Relaxed crystal structures

EuPdCu4 (P-6m2), relaxed in r2SCAN:
{"group": "P-6m2", "cell": {"a": 5.144, "c": 4.132}, "sites": [["Eu", "1a", 0, 0, 0], ["Pd", "1c", "1/3", "2/3", 0], ["Cu", "1e", "2/3", "1/3", 0], ["Cu", "3k", 0.5041, 0.4959, 0.5]]}

YPdCu4 (F-43m), relaxed in r2SCAN:
{"group": "F-43m", "cell": {"a": 7.014}, "sites": [["Y", "4a", 0, 0, 0], ["Pd", "4c", 0.25, 0.25, 0.25], ["Cu", "16e", 0.6239, 0.6239, 0.6239]]}

YRhCu4 (F-43m), relaxed in r2SCAN:
{"group": "F-43m", "cell": {"a": 6.974}, "sites": [["Y", "4a", 0, 0, 0], ["Rh", "4c", 0.25, 0.25, 0.25], ["Cu", "16e", 0.6238, 0.6238, 0.6238]]}

LaRhCu4 (Cmmm), relaxed in r2SCAN:
{"group": "Cmmm", "cell": {"a": 4.944, "b": 9.423, "c": 4.02}, "sites": [["La", "2a", 0, 0, 0], ["Rh", "2c", 0.5, 0, 0.5], ["Cu", "4i", 0, 0.3233, 0], ["Cu", "4f", 0.25, 0.25, 0.5]]}

LaIrCu4 (Cmmm), relaxed in r2SCAN:
{"group": "Cmmm", "cell": {"a": 4.961, "b": 9.374, "c": 4.034}, "sites": [["La", "2a", 0, 0, 0], ["Ir", "2c", 0.5, 0, 0.5], ["Cu", "4i", 0, 0.3259, 0], ["Cu", "4f", 0.25, 0.25, 0.5]]}

LuRhCu4 (F-43m), relaxed in r2SCAN:
{"group": "F-43m", "cell": {"a": 6.908}, "sites": [["Lu", "4a", 0, 0, 0], ["Rh", "4c", 0.25, 0.25, 0.25], ["Cu", "16e", 0.6242, 0.6242, 0.6242]]}

IrCu4Zn (Cmmm), relaxed in PBE:
{"group": "Cmmm", "cell": {"a": 3.733, "b": 11.054, "c": 3.701}, "sites": [["Ir", "2a", 0, 0, 0], ["Zn", "2c", 0.5, 0, 0.5], ["Cu", "4i", 0, 0.3282, 0], ["Cu", "4j", 0, 0.1698, 0.5]]}

IrCu4Zn (Cmmm), relaxed in r2SCAN:
{"group": "Cmmm", "cell": {"a": 3.689, "b": 10.911, "c": 3.654}, "sites": [["Ir", "2a", 0, 0, 0], ["Zn", "2c", 0.5, 0, 0.5], ["Cu", "4i", 0, 0.3278, 0], ["Cu", "4j", 0, 0.1704, 0.5]]}

IrCu4Zn (P-6), relaxed in r2SCAN:
{"group": "P-6", "cell": {"a": 4.493, "c": 4.245}, "sites": [["Ir", "1a", 0, 0, 0], ["Zn", "1c", "1/3", "2/3", 0], ["Cu", "1e", "2/3", "1/3", 0], ["Cu", "3k", 0.3343, 0.0068, 0.5]]}

RhCu4Zn (Cmmm), relaxed in PBE:
{"group": "Cmmm", "cell": {"a": 3.718, "b": 11.183, "c": 3.65}, "sites": [["Rh", "2a", 0, 0, 0], ["Zn", "2c", 0.5, 0, 0.5], ["Cu", "4i", 0, 0.3283, 0], ["Cu", "4j", 0, 0.1703, 0.5]]}

RhCu4Zn (Cmmm), relaxed in r2SCAN:
{"group": "Cmmm", "cell": {"a": 3.678, "b": 11.022, "c": 3.6}, "sites": [["Rh", "2a", 0, 0, 0], ["Zn", "2c", 0.5, 0, 0.5], ["Cu", "4i", 0, 0.3281, 0], ["Cu", "4j", 0, 0.1708, 0.5]]}

IrCu4Ga (Cmmm), relaxed in PBE:
{"group": "Cmmm", "cell": {"a": 3.572, "b": 11.674, "c": 3.708}, "sites": [["Ir", "2a", 0, 0, 0], ["Ga", "2c", 0.5, 0, 0.5], ["Cu", "4i", 0, 0.3256, 0], ["Cu", "4j", 0, 0.1699, 0.5]]}

MgRhCu4 (Cmmm), relaxed in PBE:
{"group": "Cmmm", "cell": {"a": 3.784, "b": 11.088, "c": 3.759}, "sites": [["Rh", "2a", 0, 0, 0], ["Mg", "2c", 0.5, 0, 0.5], ["Cu", "4i", 0, 0.3254, 0], ["Cu", "4j", 0, 0.1728, 0.5]]}

MgRhCu4 (Cmmm), relaxed in r2SCAN:
{"group": "Cmmm", "cell": {"a": 3.732, "b": 10.968, "c": 3.707}, "sites": [["Rh", "2a", 0, 0, 0], ["Mg", "2c", 0.5, 0, 0.5], ["Cu", "4i", 0, 0.3249, 0], ["Cu", "4j", 0, 0.1735, 0.5]]}
